Relaxed structures from a DFT study of a Si vacancy near the interface of Si4O5N2 on Si(001)

They can include metastable forms and reference structures, such as a clean host or a free molecule. Learned potentials proposed many of the starting structures, and made any amorphous part.

A periodic cell (H6N22O54Si153, charge -1, net moment 1 μB), relaxed in r2SCAN:
235
Lattice="11.5491 0 0 0 11.5491 0 -0.5436 -0.5228 28.8671" pbc="T T T"
O 10.894 7.282 0.174
O 0.373 11.319 0.33
O 3.269 11.299 0.343
Si 10.278 11.395 0.534
Si 9.285 3.825 0.591
O 5.111 5.991 0.614
Si 2.176 3.541 0.674
Si 4.549 7.508 0.666
Si 4.907 11.223 0.668
Si 5.167 3.269 0.852
Si 9.452 7.424 1.025
Si 2.252 7.563 1.047
Si 1.82 11.327 1.157
Si 9.542 1.77 1.835
O 5.564 8.046 1.821
Si 9.523 9.549 1.996
Si 5.438 5.219 2.073
Si 1.767 5.5 2.054
Si 5.461 1.44 2.154
Si 1.815 1.81 2.255
Si 9.36 5.494 2.253
Si 5.476 9.612 2.342
Si 1.784 9.392 2.412
Si 7.561 1.717 3.283
Si 11.333 1.841 3.441
Si 7.365 5.593 3.437
Si 7.574 9.638 3.411
Si 11.38 5.531 3.468
Si 3.61 5.523 3.554
Si 11.314 9.406 3.558
Si 3.669 1.69 3.66
Si 3.627 9.456 3.813
Si 7.443 7.602 4.718
Si 7.572 -0.074 4.83
Si 7.499 3.647 4.765
Si 11.35 11.416 4.797
Si 11.357 3.677 4.904
Si 11.307 7.451 4.884
Si 3.671 3.653 4.964
Si 3.568 7.406 5.021
Si 3.635 11.388 5.054
Si 9.468 -0.093 6.206
Si 5.637 3.663 6.234
Si 9.407 3.769 6.223
Si 5.589 7.528 6.208
Si 9.334 7.518 6.163
Si 5.65 11.406 6.231
Si 1.714 3.623 6.306
Si 1.667 11.331 6.251
Si 1.576 7.326 6.422
Si 9.432 9.488 7.508
Si 1.751 1.674 7.594
Si 5.645 1.752 7.599
Si 9.483 1.821 7.568
Si 5.62 5.613 7.575
Si 9.482 5.696 7.621
Si 1.673 9.395 7.571
Si 5.602 9.465 7.564
Si 1.505 5.344 7.944
Si 3.703 1.731 8.923
Si -0.134 1.819 8.938
Si 7.568 1.777 8.938
Si 3.661 5.583 8.947
Si 7.539 5.66 8.927
Si 3.635 9.465 8.879
Si 7.532 9.498 8.912
Si 11.329 9.495 8.929
Si 0.132 3.921 9.952
Si 7.616 3.721 10.245
Si 11.326 7.529 10.171
Si 3.678 -0.187 10.281
Si -0.16 -0.123 10.3
Si 7.543 -0.141 10.311
Si 3.795 3.649 10.284
Si 3.643 7.568 10.262
Si 7.532 7.596 10.284
Si 9.664 3.801 11.387
Si 1.844 3.679 11.581
Si 5.711 3.689 11.631
Si 1.687 7.564 11.595
Si 5.58 7.669 11.602
Si 9.492 7.67 11.596
Si 1.778 -0.164 11.674
Si 5.588 -0.152 11.656
Si 9.483 -0.103 11.665
Si 5.576 5.705 12.838
Si 9.536 5.662 12.776
Si 9.548 1.886 12.924
Si 1.786 5.606 12.92
Si 1.784 1.78 13.021
Si 5.621 1.77 13.008
Si 1.81 9.459 13.05
Si 5.632 9.534 13.104
Si 9.463 9.545 13.059
Si 7.573 5.788 14.001
Si -0.18 5.462 14.215
Si 7.575 1.783 14.311
Si 3.717 5.694 14.285
Si -0.145 1.747 14.397
Si 3.712 1.842 14.409
Si -0.137 9.445 14.381
Si 3.722 9.48 14.507
Si 7.579 9.656 14.503
Si 7.365 3.887 15.262
Si -0.096 7.383 15.507
Si 7.572 7.566 15.557
Si 3.636 3.831 15.73
Si -0.168 -0.2 15.781
Si 3.751 -0.074 15.793
Si -0.235 3.639 15.808
Si 3.761 7.495 15.853
Si 7.658 0.036 16.021
Si 9.096 3.876 16.732
Si 5.653 4.466 16.775
Si 9.518 7.098 16.757
Si 5.815 6.817 16.913
Si 1.712 6.897 16.911
Si 1.763 0.203 17.005
H 1.751 1.702 17.042
Si 1.728 4.39 17.052
Si 5.601 0 17.283
N 9.312 5.444 17.404
Si 9.7 -0.015 17.459
O 8.329 2.782 17.773
O 1.387 7.853 18.222
O 5.389 10.149 18.191
O 6.07 3.981 18.331
N 5.665 1.373 18.423
N 9.79 7.651 18.403
O 9.495 10.255 18.447
O 10.256 1.134 18.533
O 2 3.733 18.549
O 6.313 6.999 18.478
Si 6.923 2.623 18.594
Si 9.716 6.025 18.937
Si 1.858 -0.035 19.343
Si 9.403 8.956 19.404
O 11.144 5.461 19.462
O 3.432 8.691 19.542
Si 4.447 9.964 19.527
N 3.574 -0.082 19.602
Si 1.823 8.391 19.674
Si 4.554 1.342 19.784
N 1.059 1.505 19.947
Si 7.153 7.08 19.863
Si 10.883 1.337 20.033
Si 1.936 3.058 20.026
N 7.817 8.682 20.004
N 1.202 10.007 20.048
O 7.422 2.33 20.101
N 8.498 5.941 20.115
N 3.495 2.538 20.578
O 1.369 7.122 20.677
O 7.576 -0.293 20.812
Si 0.455 5.721 20.819
O 10.385 9.041 20.751
O 5.425 9.721 20.793
O 10.623 0.009 20.912
O 10.164 2.512 20.903
H 6.153 6.855 20.908
O 1.336 4.313 20.974
Si 7.027 9.752 21.062
Si 7.062 1.196 21.225
Si -0.088 10.205 21.173
N 5.382 1.17 21.338
Si 9.017 5.661 21.724
N 10.753 5.886 22.032
H 2.915 0.519 22.082
Si 3.893 1.61 22.074
O 8.635 4.168 22.217
Si 9.262 2.684 22.264
O 8.003 1.666 22.453
O 8.09 6.699 22.556
O 7.309 9.27 22.599
O 0.544 10.369 22.671
Si 7.22 7.819 23.322
O 5.631 7.431 23.377
O 10.167 2.454 23.576
O 3.965 2.029 23.652
Si 10.95 6.166 23.726
H 1.225 4.711 23.754
O 10.788 7.749 24.085
Si 0.999 10.889 24.166
H 7.059 4.383 24.341
N 0.847 5.46 24.32
O 3.217 8.084 24.347
O 2.505 -0.064 24.371
O 9.632 5.538 24.459
O 0.039 0.552 24.627
Si 4.699 7.506 24.701
Si 3.577 1.035 24.927
N 7.821 7.75 24.927
Si 10.473 1.667 24.953
N 0.867 9.486 25.134
N 7.098 4.948 25.178
Si 8.371 6.085 25.326
O 4.593 6.017 25.379
Si 10.893 8.756 25.36
O 4.893 0.255 25.459
O 9.774 9.915 25.453
O 9.196 0.917 25.615
Si 2.185 8.5 25.552
N 5.364 8.61 25.841
O 10.987 2.782 25.992
Si 1.333 5.545 25.979
O 3.013 1.957 26.131
Si 7.045 8.824 26.054
N 7.254 10.548 26.053
Si 5.721 5.133 26.181
O 1.793 7.075 26.222
Si 8.884 11.014 26.269
O 2.465 4.469 26.407
Si 5.908 -0.098 26.697
O 10.87 7.911 26.733
O 2.947 9.379 26.661
N 5.083 3.662 26.811
N 8.857 6.153 26.949
Si 3.386 3.282 27.031
N -0.012 5.25 27.019
Si 4.434 9.082 27.197
O 6.461 1.284 27.339
Si -0.413 3.61 27.367
O 6.28 6.02 27.432
Si 10.444 6.507 27.439
O 7.441 8.367 27.567
N 5.08 10.51 27.922
O 9.214 11.006 27.859
Si 6.057 2.745 27.961
Si 7.614 6.78 27.966
O 0.704 2.822 28.213
O 4.332 7.846 28.215
O 9.869 3.593 28.335
O 7.418 3.433 28.495
H 1.197 7.276 28.553
N 3.168 2.97 28.74

A periodic cell (H6N22O54Si153, charge -1, net moment 1 μB), relaxed in r2SCAN:
235
Lattice="11.5491 0 0 0 11.5491 0 -0.5436 -0.5228 28.8671" pbc="T T T"
O 10.905 7.293 0.166
O 3.286 11.321 0.315
O 0.389 11.35 0.304
Si 10.295 11.417 0.512
Si 9.293 3.839 0.577
O 5.135 6.02 0.599
Si 4.927 11.25 0.632
Si 2.189 3.558 0.666
Si 4.562 7.533 0.656
Si 5.185 3.281 0.838
Si 9.463 7.447 1.015
Si 2.265 7.586 1.029
Si 1.837 11.351 1.13
Si 9.555 1.787 1.823
O 5.558 8.078 1.824
Si 5.457 5.235 2.049
Si 1.785 5.523 2.037
Si 9.544 9.579 1.973
Si 5.467 1.452 2.142
Si 1.831 1.826 2.243
Si 9.372 5.513 2.236
Si 5.513 9.663 2.297
Si 1.809 9.423 2.39
Si 7.568 1.715 3.263
Si 11.349 1.86 3.427
Si 7.38 5.603 3.423
Si 11.394 5.555 3.443
Si 7.599 9.659 3.39
Si 3.637 5.556 3.527
Si 11.332 9.449 3.53
Si 3.685 1.728 3.652
Si 3.673 9.546 3.762
Si 7.481 3.642 4.734
Si 7.475 7.618 4.698
Si 7.58 -0.066 4.828
Si 11.35 7.492 4.834
Si 11.36 11.445 4.795
Si 11.377 3.703 4.881
Si 3.662 7.494 4.917
Si 3.671 3.692 4.95
Si 3.634 11.44 5.059
Si 9.383 7.536 6.13
Si 9.477 -0.103 6.208
Si 5.635 3.673 6.226
Si 9.401 3.7 6.165
Si 5.629 7.549 6.194
Si 5.653 11.424 6.229
Si 1.719 3.721 6.3
Si 1.698 7.475 6.261
Si 1.664 11.428 6.268
Si 9.349 5.635 7.485
Si 1.698 9.462 7.541
Si 9.451 9.473 7.516
Si 1.713 1.78 7.619
Si 5.625 1.766 7.601
Si 9.469 1.801 7.583
Si 5.642 5.624 7.565
Si 5.614 9.478 7.559
Si 1.604 5.609 7.737
Si 3.676 1.758 8.924
Si 7.543 1.765 8.944
Si 3.658 5.626 8.91
Si 11.36 9.445 8.922
Si 3.643 9.488 8.875
Si 7.542 9.487 8.91
Si 11.374 1.84 8.986
Si 7.543 5.63 8.959
Si -0.119 3.863 10.178
Si -0.142 7.485 10.209
Si -0.172 -0.154 10.291
Si 3.662 -0.169 10.28
Si 7.532 -0.158 10.317
Si 3.696 3.682 10.267
Si 7.554 3.684 10.283
Si 3.667 7.585 10.256
Si 7.554 7.582 10.285
Si 1.755 3.665 11.603
Si 5.618 3.687 11.623
Si 9.52 3.667 11.554
Si 1.737 7.551 11.63
Si 9.518 7.592 11.591
Si 5.596 7.659 11.603
Si 1.761 -0.17 11.677
Si 5.571 -0.159 11.657
Si 9.471 -0.152 11.674
Si 9.494 5.611 12.821
Si 5.551 5.696 12.846
Si 1.77 5.583 12.946
Si 1.753 1.766 13.04
Si 5.575 1.761 13.012
Si 9.465 1.785 13.021
Si 1.81 9.456 13.062
Si 5.625 9.523 13.105
Si 9.463 9.485 13.051
Si 7.536 5.774 14.032
Si -0.202 5.441 14.234
Si 3.702 5.674 14.301
Si -0.175 1.714 14.424
Si 7.503 1.732 14.363
Si 3.68 1.815 14.426
Si -0.144 9.419 14.385
Si 3.719 9.462 14.518
Si 7.572 9.625 14.502
Si 7.339 3.861 15.28
Si -0.116 7.364 15.519
Si 7.54 7.55 15.581
Si 3.621 3.808 15.742
Si -0.179 -0.234 15.797
Si 3.744 -0.097 15.81
Si -0.255 3.616 15.824
Si 3.742 7.476 15.866
Si 7.631 -0.011 16.045
Si 9.077 3.859 16.743
Si 5.632 4.446 16.794
Si 9.496 7.085 16.767
Si 5.789 6.799 16.937
Si 1.693 6.88 16.92
Si 1.753 0.175 17.017
H 1.736 1.673 17.047
Si 1.71 4.372 17.058
Si 5.589 -0.039 17.305
N 9.293 5.429 17.411
Si 9.687 -0.039 17.468
O 8.315 2.765 17.786
O 1.375 7.839 18.231
O 5.37 10.114 18.214
O 6.049 3.955 18.348
N 5.658 1.343 18.435
N 9.778 7.634 18.414
O 10.246 1.116 18.533
O 6.288 6.977 18.502
O 9.481 10.238 18.464
Si 6.909 2.601 18.605
O 1.985 3.715 18.553
Si 9.703 6.007 18.943
Si 1.847 -0.055 19.353
Si 9.391 8.937 19.418
O 11.131 5.44 19.464
N 3.563 -0.104 19.62
O 3.417 8.667 19.568
Si 4.431 9.94 19.551
Si 1.808 8.372 19.685
Si 4.545 1.319 19.793
Si 7.139 7.062 19.878
Si 10.871 1.321 20.034
N 1.048 1.487 19.953
Si 1.925 3.039 20.028
N 7.803 8.664 20.014
O 7.409 2.318 20.113
N 8.486 5.923 20.123
N 1.187 9.989 20.054
N 3.486 2.524 20.576
O 1.356 7.101 20.684
O 7.563 -0.305 20.813
Si 0.444 5.7 20.82
O 10.371 9.025 20.765
O 5.414 9.703 20.816
O 10.607 -0.005 20.915
O 10.151 2.5 20.897
H 6.146 6.835 20.93
O 1.325 4.293 20.978
Si 7.018 9.74 21.07
Si 7.051 1.183 21.236
Si -0.101 10.193 21.179
N 5.371 1.157 21.35
Si 9.011 5.646 21.728
N 10.746 5.869 22.033
H 2.903 0.519 22.092
Si 3.881 1.609 22.076
O 8.624 4.155 22.224
Si 9.255 2.672 22.263
O 8.001 1.65 22.46
O 8.094 6.69 22.562
O 7.316 9.267 22.606
O 0.54 10.371 22.672
Si 7.226 7.814 23.322
O 5.637 7.427 23.371
O 3.948 2.046 23.649
O 10.175 2.453 23.566
H 1.238 4.719 23.745
Si 10.952 6.163 23.722
O 10.792 7.748 24.074
Si 1.004 10.892 24.163
H 7.067 4.383 24.34
N 0.853 5.463 24.313
O 3.222 8.088 24.337
O 2.511 -0.064 24.373
O 9.639 5.536 24.463
O 0.049 0.557 24.626
Si 4.703 7.512 24.692
Si 3.579 1.043 24.92
Si 10.483 1.673 24.945
N 7.829 7.751 24.925
N 0.872 9.486 25.126
N 7.103 4.953 25.174
Si 8.378 6.088 25.325
Si 10.899 8.758 25.347
O 4.91 0.272 25.427
O 4.596 6.026 25.376
O 9.783 9.92 25.437
Si 2.191 8.503 25.543
O 9.204 0.926 25.602
N 5.372 8.621 25.825
O 11.001 2.788 25.982
Si 1.341 5.549 25.97
Si 7.052 8.833 26.041
N 7.266 10.556 26.03
O 3.025 1.956 26.135
Si 5.727 5.144 26.175
O 1.802 7.079 26.216
Si 8.894 11.021 26.251
O 2.471 4.471 26.395
O 2.954 9.386 26.649
Si 5.923 -0.081 26.665
O 10.875 7.916 26.722
N 5.09 3.673 26.8
N 8.863 6.159 26.949
Si 3.395 3.289 27.023
N -0.004 5.257 27.011
Si 4.444 9.1 27.178
O 6.479 1.299 27.31
Si -0.402 3.617 27.357
O 6.288 6.035 27.422
Si 10.452 6.513 27.432
O 7.447 8.382 27.557
O 9.221 11.017 27.841
Si 6.069 2.753 27.942
N 5.089 10.535 27.887
Si 7.62 6.796 27.959
O 0.717 2.834 28.206
O 4.352 7.874 28.209
O 9.878 3.596 28.321
O 7.426 3.446 28.481
H 1.203 7.304 28.538
N 3.182 2.987 28.734

A periodic cell (H6N22O54Si153), relaxed in r2SCAN:
235
Lattice="11.5491 0 0 0 11.5491 0 -0.5436 -0.5228 28.8671" pbc="T T T"
O 10.923 7.295 0.172
O 0.409 11.324 0.329
O 3.297 11.334 0.351
Si 10.32 11.435 0.537
Si 9.317 3.845 0.586
O 5.122 6.006 0.614
Si 2.19 3.555 0.667
Si 4.563 7.524 0.666
Si 4.934 11.234 0.668
Si 5.173 3.283 0.847
Si 9.485 7.446 1.022
Si 2.266 7.58 1.041
Si 1.85 11.346 1.161
O 5.56 8.053 1.842
Si 9.636 1.824 1.873
Si 9.527 9.584 1.975
Si 5.518 1.451 2.136
Si 5.446 5.234 2.068
Si 1.79 5.517 2.052
Si 1.86 1.831 2.261
Si 9.403 5.515 2.253
Si 1.8 9.406 2.411
Si 5.461 9.616 2.365
Si 7.625 1.717 3.259
Si 7.391 5.596 3.412
Si 7.578 9.65 3.397
Si 11.432 1.941 3.511
Si 11.418 5.575 3.482
Si 11.319 9.486 3.532
Si 3.726 1.67 3.639
Si 3.625 5.529 3.56
Si 3.606 9.441 3.852
Si 7.584 3.64 4.716
Si 7.415 7.608 4.686
Si 7.588 -0.066 4.819
Si 11.372 -0.067 4.8
Si 11.296 7.527 4.846
Si 3.765 3.635 4.936
Si 0.006 3.807 5.026
Si 3.511 7.378 5.076
Si 3.644 11.395 5.06
Si 9.313 7.572 6.105
Si 9.479 -0.079 6.193
Si 5.74 3.621 6.182
Si 9.489 3.736 6.166
Si 5.575 7.509 6.191
Si 5.665 11.393 6.22
Si 1.673 -0.105 6.253
Si 1.998 3.807 6.471
Si 1.469 7.395 6.462
Si 5.672 5.561 7.516
Si 9.417 5.686 7.5
Si 5.597 9.447 7.544
Si 9.421 9.506 7.501
Si 5.657 1.734 7.585
Si 1.783 1.783 7.63
Si 9.487 1.823 7.564
Si 1.657 9.483 7.553
Si -0.063 5.893 8.639
Si 3.61 5.387 8.665
Si 3.62 9.431 8.846
Si 3.724 1.667 8.933
Si 7.568 1.756 8.93
Si -0.145 1.853 8.937
Si 7.547 5.627 8.938
Si 7.519 9.491 8.898
Si 11.321 9.581 8.917
Si -0.062 3.878 10.101
Si 3.571 7.428 10.073
Si 3.724 3.619 10.219
Si -0.192 7.648 10.222
Si 7.533 -0.16 10.308
Si -0.174 -0.075 10.311
Si 7.562 3.685 10.251
Si 7.51 7.577 10.253
Si 3.674 11.303 10.281
Si 9.536 3.719 11.504
Si 5.51 7.592 11.502
Si 5.576 -0.182 11.649
Si 1.795 3.682 11.567
Si 5.636 3.678 11.6
Si 1.739 7.546 11.586
Si 9.448 7.621 11.594
Si 1.772 -0.167 11.668
Si 9.462 -0.124 11.671
Si 9.497 5.634 12.806
Si 5.539 5.683 12.815
Si 1.764 5.592 12.921
Si 1.755 1.778 13.011
Si 5.576 1.752 12.987
Si 9.486 1.824 12.988
Si 1.812 9.449 13.034
Si 5.596 9.473 13.047
Si 9.457 9.508 13.044
Si 7.525 5.782 14.004
Si -0.2 5.442 14.219
Si 7.511 1.756 14.329
Si 3.697 5.678 14.281
Si -0.167 1.72 14.405
Si 3.681 1.828 14.401
Si -0.142 9.413 14.368
Si 3.715 9.457 14.492
Si 7.549 9.609 14.466
Si 7.336 3.874 15.261
Si -0.113 7.362 15.508
Si 7.546 7.547 15.565
Si 3.618 3.815 15.725
Si -0.171 -0.232 15.774
Si 3.739 -0.094 15.778
Si -0.253 3.618 15.81
Si 3.744 7.477 15.85
Si 7.63 -0.006 16.006
Si 9.076 3.861 16.726
Si 5.632 4.452 16.778
Si 9.499 7.08 16.759
Si 5.793 6.804 16.927
Si 1.695 6.882 16.912
Si 1.756 0.174 17.002
H 1.741 1.673 17.02
Si 1.712 4.373 17.052
Si 5.585 -0.029 17.279
N 9.297 5.425 17.402
Si 9.692 -0.041 17.451
O 8.31 2.755 17.75
O 1.377 7.844 18.215
O 5.369 10.121 18.179
O 6.054 3.957 18.325
N 5.656 1.347 18.41
N 9.779 7.632 18.399
O 9.482 10.232 18.436
O 10.248 1.113 18.517
O 1.991 3.712 18.539
O 6.299 6.98 18.486
Si 6.91 2.599 18.585
Si 9.706 6.006 18.938
Si 1.852 -0.054 19.343
Si 9.396 8.938 19.405
O 11.136 5.444 19.457
O 3.425 8.67 19.538
Si 4.438 9.943 19.526
N 3.568 -0.102 19.597
Si 1.817 8.374 19.672
Si 4.547 1.322 19.779
N 1.052 1.487 19.934
Si 7.144 7.065 19.871
Si 10.874 1.32 20.022
Si 1.93 3.039 20.02
N 7.81 8.666 20.002
N 1.196 9.99 20.043
O 7.417 2.315 20.087
N 8.491 5.928 20.118
N 3.49 2.522 20.567
O 1.366 7.103 20.667
O 10.382 9.026 20.747
O 7.574 -0.304 20.799
Si 0.45 5.705 20.814
O 5.423 9.707 20.787
O 10.616 -0.008 20.901
O 10.156 2.498 20.886
H 6.146 6.841 20.918
O 1.33 4.295 20.965
Si 7.025 9.743 21.059
Si 7.061 1.184 21.219
Si -0.091 10.192 21.172
N 5.38 1.156 21.329
Si 9.019 5.654 21.727
N 10.756 5.882 22.03
H 2.913 0.515 22.082
Si 3.895 1.602 22.07
O 8.639 4.16 22.217
Si 9.264 2.674 22.256
O 8.005 1.656 22.442
O 8.098 6.697 22.56
O 7.316 9.27 22.596
O 0.549 10.367 22.665
Si 7.233 7.822 23.325
O 5.646 7.432 23.384
O 3.98 2.023 23.647
O 10.179 2.447 23.56
H 1.247 4.734 23.745
Si 10.96 6.176 23.722
O 10.793 7.76 24.081
Si 1.016 10.889 24.159
H 7.072 4.393 24.349
N 0.861 5.475 24.316
O 2.523 -0.068 24.371
O 3.237 8.096 24.353
O 9.647 5.544 24.462
O 0.057 0.552 24.618
Si 4.716 7.517 24.707
Si 3.594 1.033 24.924
Si 10.495 1.672 24.941
N 7.84 7.76 24.93
N 0.884 9.488 25.131
N 7.114 4.959 25.186
Si 8.389 6.095 25.328
O 4.609 6.032 25.395
Si 10.91 8.764 25.359
O 4.912 0.259 25.465
O 9.795 9.925 25.478
O 9.217 0.932 25.613
Si 2.202 8.507 25.556
N 5.386 8.623 25.844
O 11.023 2.787 25.974
Si 1.351 5.553 25.972
O 3.035 1.96 26.128
Si 7.068 8.837 26.056
N 7.279 10.562 26.067
Si 5.739 5.146 26.189
O 1.816 7.08 26.228
Si 8.907 11.035 26.279
O 2.479 4.471 26.4
Si 5.929 -0.086 26.702
O 10.895 7.914 26.73
O 2.962 9.384 26.671
N 5.102 3.674 26.814
Si 3.404 3.288 27.02
N 0.008 5.255 27.017
N 8.876 6.162 26.953
Si 4.453 9.093 27.196
O 6.477 1.297 27.35
Si -0.397 3.615 27.351
O 6.301 6.027 27.445
Si 10.466 6.513 27.435
O 7.463 8.378 27.572
O 9.236 -0.486 27.874
N 5.101 10.518 27.928
Si 6.071 2.758 27.965
Si 7.635 6.792 27.967
O 0.699 2.825 28.227
O 4.362 7.866 28.227
O 9.865 3.597 28.296
O 7.422 3.441 28.535
H 1.211 7.294 28.548
N 3.178 2.981 28.734

A periodic cell (H6N22O54Si153), relaxed in r2SCAN:
235
Lattice="11.5491 0 0 0 11.5491 0 -0.5436 -0.5228 28.8671" pbc="T T T"
O 10.903 7.288 0.169
O 0.387 11.335 0.331
O 3.29 11.326 0.357
Si 10.292 11.406 0.525
Si 9.292 3.836 0.58
O 5.125 6.004 0.614
Si 2.181 3.551 0.664
Si 4.562 7.521 0.664
Si 4.931 11.238 0.662
Si 5.173 3.279 0.84
Si 9.46 7.434 1.013
Si 2.263 7.576 1.037
Si 1.834 11.345 1.156
Si 9.556 1.785 1.829
O 5.57 8.055 1.829
Si 1.777 5.514 2.044
Si 9.537 9.559 1.985
Si 5.448 5.226 2.066
Si 5.484 1.461 2.155
Si 9.37 5.506 2.244
Si 1.825 1.829 2.254
Si 5.491 9.624 2.336
Si 1.797 9.405 2.403
Si 7.587 1.747 3.292
Si 11.341 1.859 3.438
Si 7.379 5.607 3.434
Si 7.592 9.657 3.403
Si 3.621 5.534 3.543
Si 11.39 5.547 3.457
Si 11.325 9.424 3.548
Si 3.686 1.698 3.648
Si 3.639 9.474 3.802
Si 7.445 7.617 4.709
Si 7.573 -0.054 4.822
Si 7.533 3.688 4.792
Si 11.355 11.433 4.789
Si 3.702 3.66 4.944
Si 11.382 3.7 4.9
Si 11.325 7.467 4.87
Si 3.587 7.421 4.999
Si 3.64 11.402 5.046
Si 9.352 7.579 6.149
Si 9.467 -0.052 6.188
Si 5.655 3.664 6.233
Si 5.598 7.542 6.202
Si 1.67 11.342 6.24
Si 5.652 11.415 6.223
Si 1.747 3.615 6.281
Si 9.469 3.81 6.271
Si 1.6 7.342 6.394
Si 9.409 9.54 7.494
Si 1.758 1.678 7.589
Si 5.645 1.754 7.597
Si 9.483 1.839 7.58
Si 5.631 5.618 7.556
Si 1.678 9.402 7.554
Si 5.595 9.475 7.556
Si 9.427 5.796 7.653
Si 1.576 5.352 7.881
Si 3.704 1.726 8.92
Si -0.132 1.798 8.931
Si 7.561 1.78 8.939
Si 3.686 5.576 8.946
Si 3.628 9.468 8.872
Si 7.517 9.511 8.91
Si 11.315 9.517 8.885
Si 7.511 5.671 8.972
Si 0.115 3.868 9.997
Si 11.221 7.571 10.138
Si 3.62 7.564 10.243
Si -0.169 -0.132 10.311
Si 7.528 -0.137 10.314
Si 3.787 3.639 10.282
Si 7.603 3.711 10.259
Si 7.476 7.617 10.295
Si 3.67 11.358 10.279
Si 9.645 3.776 11.409
Si 1.643 7.503 11.541
Si 1.843 3.648 11.593
Si 5.694 3.681 11.639
Si 5.534 7.668 11.615
Si 9.427 7.655 11.61
Si 1.77 -0.182 11.669
Si 5.574 -0.157 11.659
Si 9.466 -0.112 11.664
Si 9.515 5.644 12.785
Si 5.553 5.698 12.84
Si 9.53 1.868 12.94
Si 1.76 5.58 12.917
Si 1.773 1.751 13.031
Si 5.604 1.761 13.014
Si 1.766 9.423 13.016
Si 5.605 9.53 13.108
Si 9.442 9.543 13.064
Si 7.55 5.779 14.004
Si -0.2 5.449 14.219
Si 7.556 1.768 14.318
Si 3.694 5.684 14.282
Si -0.159 1.731 14.402
Si 3.698 1.824 14.417
Si -0.157 9.428 14.379
Si 3.686 9.454 14.492
Si 7.553 9.642 14.506
Si 7.346 3.877 15.261
Si -0.112 7.368 15.509
Si 7.556 7.553 15.561
Si 3.614 3.82 15.727
Si -0.18 -0.216 15.78
Si 3.726 -0.098 15.788
Si -0.253 3.626 15.81
Si 3.743 7.48 15.853
Si 7.643 0.021 16.023
Si 9.077 3.865 16.732
Si 5.633 4.454 16.772
Si 9.503 7.085 16.762
Si 5.799 6.807 16.917
Si 1.694 6.887 16.915
Si 1.747 0.188 17.009
H 1.731 1.686 17.03
Si 1.71 4.379 17.055
Si 5.583 -0.022 17.282
N 9.299 5.431 17.403
Si 9.687 -0.029 17.461
O 8.309 2.764 17.759
O 1.373 7.848 18.218
O 5.373 10.129 18.185
O 6.052 3.964 18.321
N 5.648 1.356 18.412
N 9.78 7.638 18.402
O 9.485 10.239 18.442
O 10.246 1.123 18.525
O 1.985 3.717 18.543
O 6.302 6.985 18.477
Si 6.906 2.606 18.587
Si 9.705 6.011 18.939
Si 1.846 -0.049 19.349
Si 9.394 8.943 19.407
O 11.134 5.447 19.457
O 3.421 8.676 19.538
Si 4.435 9.948 19.527
N 3.563 -0.097 19.597
Si 1.812 8.38 19.675
Si 4.541 1.328 19.781
N 1.048 1.492 19.943
Si 7.141 7.069 19.866
Si 10.87 1.326 20.03
Si 1.925 3.045 20.024
N 7.806 8.671 20.001
N 1.191 9.995 20.047
O 7.408 2.319 20.091
N 8.487 5.93 20.115
N 3.485 2.527 20.57
O 1.36 7.109 20.671
O 7.567 -0.301 20.799
Si 0.446 5.709 20.815
O 10.376 9.029 20.75
O 5.417 9.71 20.79
O 10.609 -0.004 20.904
O 10.152 2.503 20.894
H 6.139 6.844 20.909
O 1.326 4.301 20.969
Si 7.02 9.745 21.058
Si 7.053 1.187 21.221
Si -0.098 10.196 21.174
N 5.373 1.159 21.331
Si 9.01 5.654 21.725
N 10.747 5.88 22.028
H 2.906 0.516 22.081
Si 3.886 1.606 22.071
O 8.627 4.162 22.216
Si 9.254 2.677 22.26
O 7.996 1.658 22.445
O 8.087 6.697 22.555
O 7.309 9.27 22.595
O 0.538 10.369 22.669
Si 7.22 7.82 23.32
O 5.631 7.435 23.376
O 3.964 2.029 23.647
O 10.164 2.45 23.568
H 1.237 4.725 23.746
Si 10.95 6.169 23.721
O 10.787 7.753 24.078
Si 1.001 10.891 24.162
H 7.059 4.387 24.34
N 0.85 5.467 24.315
O 3.22 8.095 24.348
O 2.508 -0.065 24.37
O 9.634 5.54 24.456
O 0.043 0.555 24.623
Si 4.7 7.515 24.699
Si 3.579 1.036 24.922
Si 10.478 1.67 24.946
N 7.824 7.754 24.925
N 0.87 9.489 25.132
N 7.1 4.953 25.177
Si 8.374 6.089 25.321
O 4.594 6.028 25.382
Si 10.896 8.76 25.353
O 9.778 9.919 25.448
O 4.898 0.26 25.454
O 9.202 0.925 25.616
Si 2.188 8.506 25.553
N 5.368 8.62 25.839
O 10.996 2.786 25.983
Si 1.338 5.552 25.971
Si 7.05 8.832 26.048
N 7.262 10.555 26.05
O 3.019 1.959 26.129
Si 5.723 5.143 26.177
O 1.799 7.08 26.224
Si 8.892 11.02 26.263
O 2.467 4.473 26.402
Si 5.917 -0.088 26.687
O 10.874 7.916 26.728
O 2.948 9.384 26.667
N 5.087 3.671 26.806
N 8.86 6.157 26.947
Si 3.39 3.287 27.02
N -0.007 5.255 27.015
Si 4.439 9.094 27.192
O 6.471 1.294 27.333
Si -0.409 3.616 27.355
O 6.282 6.027 27.432
Si 10.449 6.512 27.431
O 7.446 8.375 27.564
Si 6.063 2.754 27.949
N 5.088 10.524 27.918
O 9.223 11.012 27.856
Si 7.617 6.789 27.958
O 0.703 2.829 28.213
O 4.348 7.867 28.223
O 9.871 3.597 28.324
O 7.417 3.444 28.5
H 1.205 7.289 28.545
N 3.173 2.981 28.735
